Relaxed structures from a DFT study of Al at the Σ9 (114)[1-10] symmetric tilt grain boundary in fcc Rh

They can include metastable forms and reference structures, such as a clean host or a free molecule. Learned potentials proposed many of the starting structures, and made any amorphous part.

A periodic cell (AlRh215), relaxed in r2SCAN with the first 32 atoms held:
216
Lattice="10.7498 0 0 5.3749 11.4019 0 0 0 24.5042" pbc="T T T"
Rh 3.359 2.843 0.064
Rh 6.047 2.843 0.064
Rh 8.734 2.843 0.064
Rh 11.422 2.843 0.064
Rh 6.047 10.683 0.658
Rh 8.734 10.683 0.658
Rh 11.422 10.683 0.658
Rh 14.109 10.683 0.658
Rh 3.359 6.33 1.08
Rh 6.047 6.33 1.08
Rh 8.734 6.33 1.08
Rh 11.422 6.33 1.08
Rh 2.016 1.375 1.727
Rh 4.703 1.375 1.727
Rh 7.39 1.375 1.727
Rh 10.078 1.375 1.727
Rh 3.359 7.076 22.777
Rh 6.047 7.076 22.777
Rh 8.734 7.076 22.777
Rh 11.422 7.076 22.777
Rh 2.016 0.629 23.424
Rh 4.703 0.629 23.424
Rh 7.39 0.629 23.424
Rh 10.078 0.629 23.424
Rh 4.703 4.982 23.847
Rh 7.39 4.982 23.847
Rh 10.078 4.982 23.847
Rh 12.766 4.982 23.847
Rh 4.703 8.544 24.44
Rh 7.39 8.544 24.44
Rh 10.078 8.544 24.44
Rh 12.766 8.544 24.44
Rh 2.014 4.12 2.227
Rh 4.702 4.12 2.226
Rh 7.39 4.118 2.227
Rh 10.077 4.12 2.227
Rh 6.046 8.622 2.24
Rh 8.733 8.622 2.24
Rh 11.42 8.623 2.24
Rh 14.108 8.622 2.24
Rh 6.047 11.059 3.199
Rh 8.733 11.059 3.199
Rh 11.422 11.06 3.2
Rh 14.11 11.059 3.199
Rh 4.703 6.618 3.374
Rh 7.39 6.618 3.374
Rh 10.078 6.618 3.375
Rh 12.765 6.618 3.375
Rh 3.359 2.263 3.846
Rh 6.047 2.263 3.847
Rh 8.735 2.262 3.846
Rh 11.422 2.264 3.846
Rh 4.703 9.161 4.445
Rh 7.39 9.161 4.445
Rh 10.078 9.161 4.445
Rh 12.765 9.161 4.445
Rh 3.358 4.72 4.652
Rh 6.046 4.721 4.651
Rh 8.734 4.72 4.652
Rh 11.421 4.721 4.655
Rh 2.015 0.372 5.33
Rh 4.703 0.373 5.33
Rh 7.391 0.373 5.33
Rh 10.079 0.372 5.33
Rh 6.047 7.219 5.629
Rh 8.735 7.217 5.627
Rh 11.421 7.22 5.629
Rh 14.108 7.218 5.627
Rh 2.014 2.844 6.132
Rh 4.702 2.846 6.128
Rh 7.391 2.846 6.129
Rh 10.079 2.844 6.132
Rh 6.047 9.864 6.634
Rh 8.733 9.869 6.629
Rh 11.421 9.874 6.63
Rh 14.109 9.869 6.628
Rh 4.702 5.313 6.926
Rh 7.391 5.313 6.926
Rh 10.078 5.314 6.93
Rh 12.764 5.315 6.93
Rh 0.672 0.968 7.608
Rh 3.362 0.967 7.592
Rh 6.047 0.972 7.602
Rh 8.732 0.966 7.591
Rh 4.698 7.924 7.813
Rh 7.396 7.924 7.812
Rh 10.08 7.93 7.813
Rh 12.763 7.931 7.813
Rh 3.354 3.419 8.421
Rh 6.047 3.427 8.415
Rh 8.74 3.419 8.421
Rh 11.422 3.425 8.425
Rh 7.39 10.475 8.881
Rh 10.078 10.479 8.883
Rh 12.765 10.479 8.882
Rh 15.453 10.475 8.881
Rh 3.362 6.037 9.053
Rh 6.047 6.031 9.054
Rh 8.731 6.037 9.053
Rh 11.421 6.025 9.061
Rh 2.019 1.559 10.043
Rh 4.702 1.574 10.032
Rh 7.393 1.574 10.032
Rh 10.076 1.558 10.042
Rh 6.048 8.472 10.014
Rh 8.736 8.475 10.017
Rh 11.422 8.477 10.014
Rh 14.109 8.474 10.017
Rh 4.693 4.319 10.523
Rh 7.402 4.319 10.523
Rh 10.093 4.299 10.561
Rh 12.751 4.299 10.561
Rh 6.047 10.754 11.177
Rh 8.734 10.766 11.181
Rh 11.422 10.773 11.179
Rh 14.109 10.766 11.181
Rh 3.361 6.413 11.59
Rh 6.047 6.41 11.59
Rh 8.733 6.413 11.59
Rh 11.421 6.417 11.582
Rh 3.398 2.865 12.206
Rh 6.047 2.867 12.194
Rh 8.695 2.864 12.206
Al 11.421 2.853 12.157
Rh 4.701 8.548 12.323
Rh 7.391 8.547 12.323
Rh 10.078 8.551 12.32
Rh 12.765 8.552 12.32
Rh 4.697 0.722 12.909
Rh 7.396 0.721 12.909
Rh 1.994 0.757 12.877
Rh 10.098 0.756 12.876
Rh 4.701 5.083 13.339
Rh 7.393 5.084 13.34
Rh 10.085 5.091 13.33
Rh 12.759 5.092 13.33
Rh 6.047 10.048 13.955
Rh 8.74 10.029 13.981
Rh 11.421 10.031 13.976
Rh 14.103 10.028 13.981
Rh 1.996 2.799 14.479
Rh 4.696 2.786 14.499
Rh 7.399 2.786 14.499
Rh 10.098 2.798 14.479
Rh 6.048 7.283 14.475
Rh 8.728 7.307 14.508
Rh 11.422 7.276 14.469
Rh 14.117 7.307 14.508
Rh 4.7 0.347 15.445
Rh 7.394 0.347 15.445
Rh 2.016 0.356 15.431
Rh 10.078 0.356 15.431
Rh 3.354 4.789 15.622
Rh 6.047 4.785 15.626
Rh 8.74 4.789 15.622
Rh 11.422 4.791 15.625
Rh 4.707 9.145 16.088
Rh 7.389 9.146 16.088
Rh 10.078 9.142 16.093
Rh 12.766 9.142 16.093
Rh 3.364 2.237 16.705
Rh 6.047 2.241 16.696
Rh 8.73 2.237 16.704
Rh 11.422 2.25 16.689
Rh 4.704 6.684 16.905
Rh 7.388 6.684 16.905
Rh 10.076 6.684 16.907
Rh 12.766 6.684 16.907
Rh 6.046 11.031 17.567
Rh 8.729 11.03 17.573
Rh 11.421 11.028 17.575
Rh 14.113 11.029 17.573
Rh 2.017 4.183 17.879
Rh 4.704 4.186 17.877
Rh 7.39 4.186 17.877
Rh 10.077 4.183 17.879
Rh 6.046 8.56 18.376
Rh 8.734 8.558 18.377
Rh 11.422 8.557 18.375
Rh 14.109 8.557 18.377
Rh 2.012 1.526 18.878
Rh 4.697 1.529 18.873
Rh 7.396 1.529 18.873
Rh 10.08 1.526 18.878
Rh 3.361 6.085 19.178
Rh 6.047 6.087 19.179
Rh 8.733 6.085 19.178
Rh 11.422 6.084 19.178
Rh 7.39 10.43 19.848
Rh 10.078 10.43 19.849
Rh 12.767 10.43 19.849
Rh 15.455 10.43 19.849
Rh 3.358 3.468 20.061
Rh 6.046 3.466 20.061
Rh 8.735 3.469 20.061
Rh 11.421 3.466 20.061
Rh 4.702 7.973 20.662
Rh 7.389 7.973 20.661
Rh 10.076 7.972 20.66
Rh 12.764 7.972 20.66
Rh 0.671 0.921 21.132
Rh 3.36 0.922 21.131
Rh 6.046 0.923 21.122
Rh 8.733 0.922 21.13
Rh 4.703 5.363 21.308
Rh 7.389 5.363 21.307
Rh 10.077 5.364 21.307
Rh 12.765 5.364 21.307
Rh 2.016 2.925 22.265
Rh 4.703 2.924 22.264
Rh 7.39 2.924 22.264
Rh 10.077 2.925 22.265
Rh 6.046 9.825 22.281
Rh 8.733 9.824 22.278
Rh 11.421 9.827 22.277
Rh 14.109 9.824 22.277

A periodic cell (AlRh215), relaxed in r2SCAN with the first 32 atoms held:
216
Lattice="10.7498 0 0 5.3749 11.4019 0 0 0 24.5042" pbc="T T T"
Rh 3.359 2.843 0.064
Rh 6.047 2.843 0.064
Rh 8.734 2.843 0.064
Rh 11.422 2.843 0.064
Rh 6.047 10.683 0.658
Rh 8.734 10.683 0.658
Rh 11.422 10.683 0.658
Rh 14.109 10.683 0.658
Rh 3.359 6.33 1.08
Rh 6.047 6.33 1.08
Rh 8.734 6.33 1.08
Rh 11.422 6.33 1.08
Rh 2.016 1.375 1.727
Rh 4.703 1.375 1.727
Rh 7.39 1.375 1.727
Rh 10.078 1.375 1.727
Rh 3.359 7.076 22.777
Rh 6.047 7.076 22.777
Rh 8.734 7.076 22.777
Rh 11.422 7.076 22.777
Rh 2.016 0.629 23.424
Rh 4.703 0.629 23.424
Rh 7.39 0.629 23.424
Rh 10.078 0.629 23.424
Rh 4.703 4.982 23.847
Rh 7.39 4.982 23.847
Rh 10.078 4.982 23.847
Rh 12.766 4.982 23.847
Rh 4.703 8.544 24.44
Rh 7.39 8.544 24.44
Rh 10.078 8.544 24.44
Rh 12.766 8.544 24.44
Rh 2.014 4.119 2.227
Rh 4.701 4.12 2.224
Rh 7.389 4.119 2.226
Rh 10.077 4.121 2.224
Rh 6.045 8.623 2.24
Rh 8.733 8.623 2.24
Rh 11.421 8.623 2.239
Rh 14.107 8.623 2.24
Rh 6.048 11.06 3.2
Rh 8.733 11.059 3.2
Rh 11.421 11.059 3.198
Rh 14.11 11.06 3.198
Rh 4.703 6.618 3.374
Rh 7.391 6.619 3.373
Rh 10.078 6.618 3.374
Rh 12.765 6.618 3.376
Rh 3.356 2.263 3.844
Rh 6.044 2.263 3.848
Rh 8.736 2.263 3.848
Rh 11.424 2.263 3.844
Rh 4.701 9.161 4.442
Rh 7.39 9.163 4.444
Rh 10.079 9.161 4.442
Rh 12.765 9.161 4.444
Rh 3.358 4.72 4.654
Rh 6.047 4.725 4.651
Rh 8.732 4.725 4.651
Rh 11.421 4.72 4.654
Rh 2.015 0.372 5.338
Rh 4.7 0.371 5.331
Rh 7.391 0.375 5.328
Rh 10.081 0.371 5.331
Rh 6.046 7.218 5.628
Rh 8.734 7.218 5.627
Rh 11.421 7.218 5.63
Rh 14.109 7.219 5.63
Rh 2.015 2.844 6.138
Rh 4.71 2.847 6.108
Rh 7.39 2.848 6.126
Rh 10.07 2.846 6.107
Rh 6.04 9.865 6.628
Rh 8.74 9.865 6.629
Rh 11.424 9.874 6.628
Rh 14.106 9.874 6.628
Rh 4.696 5.314 6.935
Rh 7.39 5.319 6.931
Rh 10.084 5.313 6.935
Rh 12.765 5.311 6.933
Rh 0.674 0.972 7.607
Rh 3.358 0.973 7.607
Rh 6.046 0.974 7.6
Rh 8.736 0.974 7.6
Rh 4.705 7.935 7.811
Rh 7.391 7.935 7.811
Rh 10.076 7.936 7.81
Rh 12.765 7.925 7.812
Rh 3.36 3.425 8.432
Rh 6.044 3.433 8.404
Rh 8.738 3.432 8.403
Rh 11.422 3.425 8.432
Rh 7.39 10.466 8.875
Rh 10.081 10.48 8.882
Rh 12.765 10.479 8.882
Rh 15.449 10.479 8.882
Rh 3.343 6.027 9.065
Rh 6.042 6.038 9.054
Rh 8.738 6.038 9.054
Rh 11.437 6.027 9.065
Rh 2.017 1.571 10.037
Rh 4.704 1.584 10.027
Rh 7.391 1.577 10.032
Rh 10.079 1.584 10.026
Rh 6.044 8.477 10.014
Rh 8.738 8.477 10.014
Rh 11.424 8.472 10.017
Rh 14.108 8.472 10.017
Rh 4.728 4.322 10.531
Rh 7.391 4.322 10.529
Rh 10.053 4.321 10.531
Al 12.766 4.289 10.507
Rh 6.046 10.775 11.174
Rh 8.735 10.775 11.174
Rh 11.421 10.772 11.176
Rh 14.11 10.773 11.176
Rh 3.354 6.406 11.593
Rh 6.043 6.422 11.592
Rh 8.737 6.422 11.592
Rh 11.426 6.405 11.593
Rh 3.348 2.891 12.171
Rh 6.039 2.861 12.201
Rh 8.741 2.861 12.201
Rh 11.433 2.892 12.171
Rh 12.764 8.547 12.322
Rh 4.71 8.56 12.325
Rh 7.39 8.56 12.318
Rh 10.069 8.56 12.324
Rh 2.015 0.74 12.896
Rh 4.701 0.726 12.907
Rh 7.39 0.725 12.905
Rh 10.079 0.726 12.906
Rh 4.707 5.09 13.342
Rh 7.391 5.084 13.333
Rh 10.074 5.09 13.341
Rh 12.766 5.086 13.326
Rh 6.047 10.038 13.971
Rh 8.733 10.038 13.971
Rh 11.419 10.036 13.973
Rh 14.11 10.036 13.973
Rh 2.016 2.788 14.48
Rh 4.702 2.788 14.495
Rh 7.391 2.786 14.492
Rh 10.08 2.787 14.495
Rh 6.049 7.292 14.486
Rh 8.733 7.292 14.486
Rh 11.423 7.286 14.478
Rh 14.109 7.287 14.478
Rh 2.015 0.348 15.442
Rh 4.701 0.347 15.448
Rh 7.391 0.347 15.448
Rh 10.08 0.347 15.448
Rh 3.357 4.785 15.628
Rh 6.047 4.788 15.627
Rh 8.735 4.788 15.627
Rh 11.424 4.784 15.628
Rh 4.705 9.143 16.096
Rh 7.391 9.146 16.093
Rh 10.078 9.143 16.096
Rh 12.766 9.14 16.09
Rh 3.359 2.243 16.695
Rh 6.046 2.242 16.696
Rh 8.735 2.242 16.697
Rh 11.422 2.242 16.695
Rh 4.701 6.684 16.904
Rh 7.389 6.684 16.903
Rh 10.078 6.684 16.904
Rh 12.764 6.681 16.903
Rh 6.047 11.03 17.577
Rh 8.732 11.03 17.577
Rh 11.42 11.028 17.577
Rh 14.109 11.028 17.577
Rh 2.016 4.182 17.881
Rh 4.703 4.183 17.879
Rh 7.39 4.183 17.879
Rh 10.078 4.183 17.879
Rh 6.046 8.556 18.377
Rh 8.734 8.557 18.378
Rh 11.422 8.557 18.377
Rh 14.109 8.556 18.377
Rh 2.015 1.527 18.879
Rh 4.702 1.526 18.878
Rh 7.39 1.528 18.875
Rh 10.078 1.526 18.878
Rh 3.36 6.084 19.177
Rh 6.047 6.084 19.177
Rh 8.734 6.084 19.177
Rh 11.421 6.084 19.177
Rh 7.391 10.429 19.852
Rh 10.079 10.429 19.853
Rh 12.766 10.43 19.85
Rh 15.453 10.429 19.854
Rh 3.359 3.466 20.061
Rh 6.046 3.467 20.061
Rh 8.734 3.467 20.06
Rh 11.421 3.467 20.061
Rh 4.702 7.971 20.66
Rh 7.389 7.971 20.661
Rh 10.076 7.971 20.66
Rh 12.764 7.972 20.66
Rh 0.671 0.922 21.131
Rh 3.359 0.922 21.131
Rh 6.047 0.922 21.129
Rh 8.733 0.922 21.13
Rh 4.702 5.363 21.307
Rh 7.39 5.363 21.307
Rh 10.077 5.363 21.307
Rh 12.765 5.363 21.307
Rh 2.015 2.924 22.265
Rh 4.703 2.925 22.264
Rh 7.39 2.924 22.264
Rh 10.077 2.924 22.264
Rh 6.046 9.823 22.281
Rh 8.733 9.824 22.282
Rh 11.42 9.824 22.28
Rh 14.108 9.825 22.28

A periodic cell (AlRh215), relaxed in r2SCAN with the first 32 atoms held:
216
Lattice="10.7498 0 0 5.3749 11.4019 0 0 0 24.5042" pbc="T T T"
Rh 3.359 2.843 0.064
Rh 6.047 2.843 0.064
Rh 8.734 2.843 0.064
Rh 11.422 2.843 0.064
Rh 6.047 10.683 0.658
Rh 8.734 10.683 0.658
Rh 11.422 10.683 0.658
Rh 14.109 10.683 0.658
Rh 3.359 6.33 1.08
Rh 6.047 6.33 1.08
Rh 8.734 6.33 1.08
Rh 11.422 6.33 1.08
Rh 2.016 1.375 1.727
Rh 4.703 1.375 1.727
Rh 7.39 1.375 1.727
Rh 10.078 1.375 1.727
Rh 3.359 7.076 22.777
Rh 6.047 7.076 22.777
Rh 8.734 7.076 22.777
Rh 11.422 7.076 22.777
Rh 2.016 0.629 23.424
Rh 4.703 0.629 23.424
Rh 7.39 0.629 23.424
Rh 10.078 0.629 23.424
Rh 4.703 4.982 23.847
Rh 7.39 4.982 23.847
Rh 10.078 4.982 23.847
Rh 12.766 4.982 23.847
Rh 4.703 8.544 24.44
Rh 7.39 8.544 24.44
Rh 10.078 8.544 24.44
Rh 12.766 8.544 24.44
Rh 2.015 4.121 2.226
Rh 4.702 4.122 2.225
Rh 7.39 4.123 2.22
Rh 10.077 4.122 2.226
Rh 6.046 8.624 2.24
Rh 8.733 8.624 2.24
Rh 11.421 8.625 2.24
Rh 14.108 8.624 2.24
Rh 6.046 11.06 3.196
Rh 8.735 11.06 3.196
Rh 11.42 11.064 3.199
Rh 14.11 11.064 3.199
Rh 4.702 6.621 3.373
Rh 7.39 6.623 3.373
Rh 10.079 6.621 3.372
Rh 12.765 6.621 3.374
Rh 3.36 2.265 3.846
Rh 6.048 2.27 3.84
Rh 8.733 2.27 3.84
Rh 11.422 2.265 3.845
Rh 4.704 9.165 4.444
Rh 7.39 9.163 4.449
Rh 10.076 9.165 4.444
Rh 12.765 9.166 4.446
Rh 6.047 4.725 4.646
Rh 8.732 4.725 4.646
Rh 3.359 4.725 4.654
Rh 11.421 4.725 4.654
Rh 2.016 0.376 5.325
Rh 4.71 0.376 5.318
Rh 7.391 0.378 5.327
Rh 10.071 0.377 5.318
Rh 6.044 7.221 5.625
Rh 8.737 7.221 5.626
Rh 11.423 7.228 5.627
Rh 14.108 7.228 5.627
Rh 2.015 2.849 6.13
Rh 4.707 2.851 6.125
Rh 7.39 2.852 6.132
Rh 10.073 2.852 6.125
Rh 6.049 9.879 6.63
Rh 8.732 9.879 6.63
Rh 11.42 9.879 6.631
Rh 14.11 9.879 6.631
Rh 4.706 5.33 6.919
Rh 7.39 5.324 6.924
Rh 10.075 5.33 6.918
Rh 12.765 5.322 6.927
Rh 0.671 0.977 7.589
Rh 3.361 0.977 7.589
Rh 6.046 0.978 7.599
Rh 8.736 0.977 7.599
Rh 4.707 7.94 7.813
Rh 7.391 7.926 7.808
Rh 10.075 7.94 7.813
Rh 12.766 7.934 7.813
Rh 3.356 3.43 8.403
Rh 6.041 3.432 8.408
Rh 8.74 3.432 8.408
Rh 11.424 3.43 8.404
Rh 7.391 10.503 8.885
Rh 10.074 10.488 8.882
Rh 12.765 10.492 8.885
Rh 15.457 10.487 8.882
Rh 3.359 6.041 9.056
Rh 6.045 6.037 9.054
Rh 8.735 6.037 9.054
Rh 11.421 6.041 9.056
Al 2.015 1.579 10.026
Rh 4.635 1.575 10.049
Rh 7.392 1.578 10.028
Rh 10.147 1.575 10.05
Rh 6.05 8.482 10.016
Rh 8.733 8.482 10.017
Rh 11.42 8.483 10.016
Rh 14.113 8.482 10.016
Rh 4.698 4.319 10.525
Rh 7.391 4.311 10.519
Rh 10.084 4.319 10.525
Rh 12.766 4.312 10.514
Rh 6.048 10.774 11.18
Rh 8.734 10.774 11.181
Rh 11.419 10.769 11.18
Rh 14.112 10.769 11.18
Rh 3.36 6.414 11.596
Rh 6.048 6.412 11.589
Rh 8.732 6.412 11.588
Rh 11.421 6.414 11.596
Rh 3.356 2.857 12.194
Rh 6.043 2.862 12.195
Rh 8.736 2.861 12.195
Rh 11.424 2.856 12.194
Rh 4.697 8.538 12.328
Rh 7.39 8.545 12.323
Rh 10.082 8.537 12.328
Rh 12.765 8.553 12.319
Rh 2.015 0.71 12.912
Rh 4.706 0.719 12.918
Rh 7.39 0.723 12.906
Rh 10.074 0.719 12.918
Rh 4.708 5.082 13.34
Rh 7.391 5.077 13.336
Rh 10.073 5.082 13.34
Rh 12.765 5.06 13.324
Rh 6.045 10.027 13.975
Rh 8.735 10.026 13.975
Rh 11.422 10.03 13.978
Rh 14.108 10.03 13.978
Rh 2.016 2.776 14.495
Rh 4.704 2.781 14.498
Rh 7.39 2.781 14.494
Rh 10.077 2.781 14.498
Rh 6.048 7.279 14.486
Rh 8.735 7.278 14.487
Rh 11.422 7.284 14.482
Rh 14.11 7.284 14.482
Rh 7.391 0.341 15.449
Rh 2.016 0.335 15.46
Rh 4.703 0.34 15.453
Rh 10.078 0.34 15.453
Rh 3.357 4.781 15.627
Rh 6.048 4.782 15.631
Rh 8.734 4.781 15.631
Rh 11.424 4.781 15.627
Rh 4.703 9.136 16.098
Rh 7.391 9.134 16.094
Rh 10.08 9.136 16.099
Rh 12.766 9.137 16.096
Rh 3.359 2.236 16.699
Rh 6.046 2.238 16.696
Rh 8.735 2.238 16.696
Rh 11.422 2.236 16.699
Rh 4.701 6.677 16.905
Rh 7.39 6.677 16.907
Rh 10.078 6.677 16.905
Rh 12.764 6.678 16.902
Rh 6.045 11.023 17.582
Rh 8.735 11.023 17.582
Rh 11.422 11.024 17.581
Rh 14.108 11.024 17.581
Rh 2.016 4.179 17.88
Rh 4.703 4.178 17.88
Rh 7.391 4.177 17.883
Rh 10.079 4.178 17.88
Rh 6.047 8.551 18.379
Rh 8.734 8.551 18.38
Rh 11.422 8.552 18.381
Rh 14.109 8.552 18.38
Rh 2.015 1.523 18.881
Rh 4.703 1.522 18.881
Rh 7.39 1.525 18.878
Rh 10.076 1.523 18.881
Rh 3.36 6.08 19.178
Rh 6.047 6.08 19.179
Rh 8.734 6.08 19.179
Rh 11.421 6.08 19.178
Rh 7.391 10.426 19.854
Rh 10.078 10.426 19.855
Rh 12.766 10.427 19.855
Rh 15.453 10.426 19.855
Rh 3.359 3.464 20.061
Rh 6.046 3.464 20.062
Rh 8.734 3.464 20.062
Rh 11.421 3.464 20.061
Rh 4.702 7.968 20.661
Rh 7.389 7.968 20.661
Rh 10.077 7.968 20.661
Rh 12.764 7.968 20.661
Rh 0.671 0.919 21.132
Rh 3.358 0.919 21.132
Rh 6.046 0.919 21.132
Rh 8.734 0.919 21.132
Rh 4.702 5.361 21.308
Rh 7.39 5.361 21.308
Rh 10.078 5.361 21.308
Rh 12.765 5.361 21.308
Rh 2.015 2.923 22.265
Rh 4.702 2.923 22.265
Rh 7.39 2.923 22.265
Rh 10.078 2.923 22.265
Rh 6.046 9.822 22.281
Rh 8.733 9.822 22.281
Rh 11.421 9.822 22.282
Rh 14.108 9.822 22.282

A periodic cell (AlRh215), relaxed in r2SCAN with the first 32 atoms held:
216
Lattice="10.7498 0 0 5.3749 11.4019 0 0 0 24.5042" pbc="T T T"
Rh 3.359 2.843 0.064
Rh 6.047 2.843 0.064
Rh 8.734 2.843 0.064
Rh 11.422 2.843 0.064
Rh 6.047 10.683 0.658
Rh 8.734 10.683 0.658
Rh 11.422 10.683 0.658
Rh 14.109 10.683 0.658
Rh 3.359 6.33 1.08
Rh 6.047 6.33 1.08
Rh 8.734 6.33 1.08
Rh 11.422 6.33 1.08
Rh 2.016 1.375 1.727
Rh 4.703 1.375 1.727
Rh 7.39 1.375 1.727
Rh 10.078 1.375 1.727
Rh 3.359 7.076 22.777
Rh 6.047 7.076 22.777
Rh 8.734 7.076 22.777
Rh 11.422 7.076 22.777
Rh 2.016 0.629 23.424
Rh 4.703 0.629 23.424
Rh 7.39 0.629 23.424
Rh 10.078 0.629 23.424
Rh 4.703 4.982 23.847
Rh 7.39 4.982 23.847
Rh 10.078 4.982 23.847
Rh 12.766 4.982 23.847
Rh 4.703 8.544 24.44
Rh 7.39 8.544 24.44
Rh 10.078 8.544 24.44
Rh 12.766 8.544 24.44
Rh 2.015 4.124 2.225
Rh 4.703 4.122 2.221
Rh 7.389 4.121 2.225
Rh 10.076 4.122 2.22
Rh 6.044 8.625 2.243
Rh 8.736 8.625 2.243
Rh 11.422 8.625 2.238
Rh 14.107 8.625 2.239
Rh 6.047 11.064 3.199
Rh 8.735 11.064 3.199
Rh 11.424 11.062 3.202
Rh 14.108 11.062 3.202
Rh 4.702 6.618 3.372
Rh 7.391 6.621 3.373
Rh 10.079 6.618 3.372
Rh 12.766 6.618 3.379
Rh 3.357 2.266 3.84
Rh 6.047 2.265 3.848
Rh 8.734 2.265 3.849
Rh 11.424 2.266 3.84
Rh 4.707 9.162 4.435
Rh 7.39 9.165 4.442
Rh 10.073 9.162 4.435
Rh 12.765 9.163 4.449
Rh 3.363 4.721 4.654
Rh 6.049 4.727 4.65
Rh 8.732 4.726 4.65
Rh 11.418 4.721 4.653
Rh 2.016 0.38 5.332
Rh 4.707 0.381 5.333
Rh 7.391 0.376 5.339
Rh 10.074 0.381 5.333
Rh 6.046 7.226 5.628
Rh 8.735 7.226 5.628
Rh 11.422 7.225 5.626
Rh 14.109 7.225 5.627
Rh 7.39 2.849 6.132
Rh 2.015 2.853 6.127
Rh 4.7 2.861 6.114
Rh 10.081 2.861 6.115
Rh 6.045 9.883 6.625
Rh 8.735 9.882 6.624
Rh 11.426 9.879 6.633
Rh 14.104 9.879 6.633
Rh 4.703 5.326 6.927
Rh 7.39 5.32 6.928
Rh 10.079 5.326 6.927
Rh 12.765 5.317 6.922
Rh 0.668 0.978 7.599
Rh 3.365 0.977 7.599
Rh 6.055 0.968 7.621
Rh 8.728 0.969 7.621
Rh 4.7 7.941 7.809
Rh 7.391 7.945 7.811
Rh 10.082 7.941 7.809
Rh 12.766 7.946 7.815
Rh 3.364 3.43 8.406
Rh 6.05 3.434 8.412
Rh 8.731 3.434 8.413
Rh 11.418 3.43 8.406
Rh 7.391 10.479 8.881
Rh 10.077 10.48 8.881
Al 12.766 10.501 8.881
Rh 15.454 10.481 8.881
Rh 3.355 6.039 9.054
Rh 6.044 6.045 9.054
Rh 8.737 6.045 9.054
Rh 11.426 6.039 9.054
Rh 2.017 1.573 10.022
Rh 4.705 1.578 10.019
Rh 7.391 1.571 10.027
Rh 10.078 1.578 10.019
Rh 6.047 8.477 10.016
Rh 8.735 8.477 10.016
Rh 11.423 8.488 9.999
Rh 14.11 8.488 9.999
Rh 4.704 4.327 10.526
Rh 7.391 4.34 10.534
Rh 10.077 4.327 10.526
Rh 12.766 4.324 10.524
Rh 6.04 10.766 11.18
Rh 8.741 10.766 11.18
Rh 11.427 10.776 11.159
Rh 14.104 10.775 11.16
Rh 3.357 6.419 11.595
Rh 6.045 6.419 11.597
Rh 8.735 6.419 11.597
Rh 11.423 6.419 11.595
Rh 3.359 2.857 12.185
Rh 6.047 2.856 12.186
Rh 8.733 2.856 12.186
Rh 11.421 2.857 12.184
Rh 4.697 8.556 12.315
Rh 7.39 8.557 12.317
Rh 10.082 8.555 12.315
Rh 12.765 8.561 12.307
Rh 2.015 0.72 12.907
Rh 4.706 0.724 12.907
Rh 7.39 0.715 12.904
Rh 10.074 0.724 12.906
Rh 4.703 5.073 13.332
Rh 7.39 5.072 13.332
Rh 10.078 5.073 13.332
Rh 12.765 5.076 13.334
Rh 6.044 10.029 13.974
Rh 8.735 10.029 13.975
Rh 11.422 10.027 13.976
Rh 14.107 10.027 13.976
Rh 2.015 2.777 14.489
Rh 4.702 2.778 14.49
Rh 7.39 2.778 14.491
Rh 10.079 2.778 14.491
Rh 6.049 7.279 14.48
Rh 8.733 7.279 14.48
Rh 11.422 7.283 14.472
Rh 14.11 7.283 14.472
Rh 2.015 0.34 15.446
Rh 4.704 0.339 15.447
Rh 7.39 0.34 15.448
Rh 10.077 0.34 15.447
Rh 3.357 4.783 15.623
Rh 6.045 4.777 15.625
Rh 8.736 4.777 15.625
Rh 11.424 4.782 15.624
Rh 4.705 9.135 16.092
Rh 7.391 9.135 16.093
Rh 10.078 9.135 16.093
Rh 12.766 9.136 16.098
Rh 3.359 2.237 16.694
Rh 6.047 2.236 16.695
Rh 8.734 2.236 16.695
Rh 11.421 2.237 16.694
Rh 4.702 6.677 16.902
Rh 7.389 6.676 16.9
Rh 10.076 6.677 16.902
Rh 12.764 6.678 16.904
Rh 6.046 11.024 17.577
Rh 8.733 11.024 17.577
Rh 11.42 11.024 17.578
Rh 14.109 11.024 17.578
Rh 2.016 4.178 17.877
Rh 4.703 4.178 17.878
Rh 7.391 4.178 17.877
Rh 10.078 4.178 17.878
Rh 6.046 8.552 18.377
Rh 8.734 8.552 18.377
Rh 11.421 8.551 18.375
Rh 14.109 8.551 18.376
Rh 2.015 1.523 18.877
Rh 4.702 1.523 18.878
Rh 7.39 1.523 18.878
Rh 10.078 1.523 18.878
Rh 3.36 6.08 19.176
Rh 6.047 6.08 19.176
Rh 8.734 6.08 19.176
Rh 11.421 6.08 19.176
Rh 7.391 10.426 19.852
Rh 10.078 10.426 19.853
Rh 12.766 10.426 19.852
Rh 15.453 10.426 19.853
Rh 3.358 3.465 20.06
Rh 6.046 3.464 20.06
Rh 8.734 3.464 20.06
Rh 11.421 3.464 20.06
Rh 4.702 7.968 20.66
Rh 7.389 7.968 20.66
Rh 10.077 7.968 20.66
Rh 12.764 7.968 20.66
Rh 0.671 0.92 21.13
Rh 3.358 0.92 21.13
Rh 6.046 0.919 21.13
Rh 8.733 0.919 21.13
Rh 4.703 5.361 21.307
Rh 7.39 5.361 21.306
Rh 10.077 5.361 21.307
Rh 12.765 5.361 21.307
Rh 2.015 2.923 22.265
Rh 4.702 2.923 22.265
Rh 7.39 2.923 22.264
Rh 10.077 2.923 22.264
Rh 6.045 9.823 22.28
Rh 8.734 9.823 22.28
Rh 11.42 9.822 22.28
Rh 14.108 9.823 22.28
